Relaxed point defects in MgHgSe2 (I-42d)

Each is one defect in a periodic cell, named by the atoms that it adds and removes. Nearby atoms may have rearranged, and its site needn't be the most stable one. Unless it was free, the lattice is the bulk crystal's, which may come from another functional.

One Mg vacancy (Hg16Mg15Se32), relaxed in r2SCAN+rVV10:
63
Lattice="-12.02 0 0 0 -12.02 0 18.03 18.03 12.1478" pbc="T T T"
Mg -6.01 -6.01 0
Mg -6.01 0 0.015
Hg -9.142 -9.085 0.098
Hg -2.878 -2.935 0.098
Se -1.246 -1.355 1.385
Se 1.246 1.355 1.385
Se -7.451 -7.529 1.508
Se -1.425 -7.54 1.483
Se -4.569 -4.491 1.508
Se 1.425 -4.48 1.483
Se -7.45 -1.495 1.527
Se -4.57 1.495 1.527
Hg -2.929 -0.125 2.928
Hg 2.929 0.125 2.928
Hg -2.981 -6.034 3.016
Hg 2.981 -5.986 3.016
Mg -6.025 -3.006 3.028
Mg 0 -2.947 2.985
Mg 0 2.947 2.985
Mg -5.995 3.006 3.028
Se -1.486 -4.404 4.528
Se -4.5 -1.581 4.54
Se 1.541 -1.578 4.534
Se -1.541 1.578 4.534
Se 4.5 1.581 4.54
Se 1.486 4.404 4.528
Se 4.513 -4.437 4.564
Se -4.513 4.437 4.564
Hg 0 0 6.005
Mg -3 -3.008 6.069
Hg 6.01 0 6.074
Mg 3 3.008 6.069
Mg 9.018 3.01 6.079
Hg 0 6.01 6.074
Hg 6.01 6.01 6.142
Mg 3.002 9.01 6.079
Se 1.573 1.498 7.584
Se 7.591 1.51 7.608
Se 4.432 4.469 7.614
Se 10.414 4.524 7.62
Se 1.606 7.496 7.62
Se 7.588 7.551 7.614
Se 4.429 10.51 7.608
Se 10.447 10.523 7.584
Hg 12.044 3.029 9.131
Hg 11.996 8.991 9.131
Mg 3.004 12.035 9.119
Mg 9.016 12.005 9.119
Hg 6.135 3.082 9.219
Mg 3.063 6.01 9.163
Mg 8.957 6.01 9.163
Hg 5.885 8.939 9.219
Se 7.505 10.58 10.621
Se 13.539 10.579 10.64
Se 4.515 13.461 10.621
Se 10.501 13.461 10.64
Se 13.55 4.585 10.665
Se 10.49 7.435 10.665
Se 7.365 4.764 10.763
Se 4.655 7.256 10.763
Hg 15.095 8.888 12.05
Mg 6.01 12.02 12.133
Hg 8.945 15.152 12.05
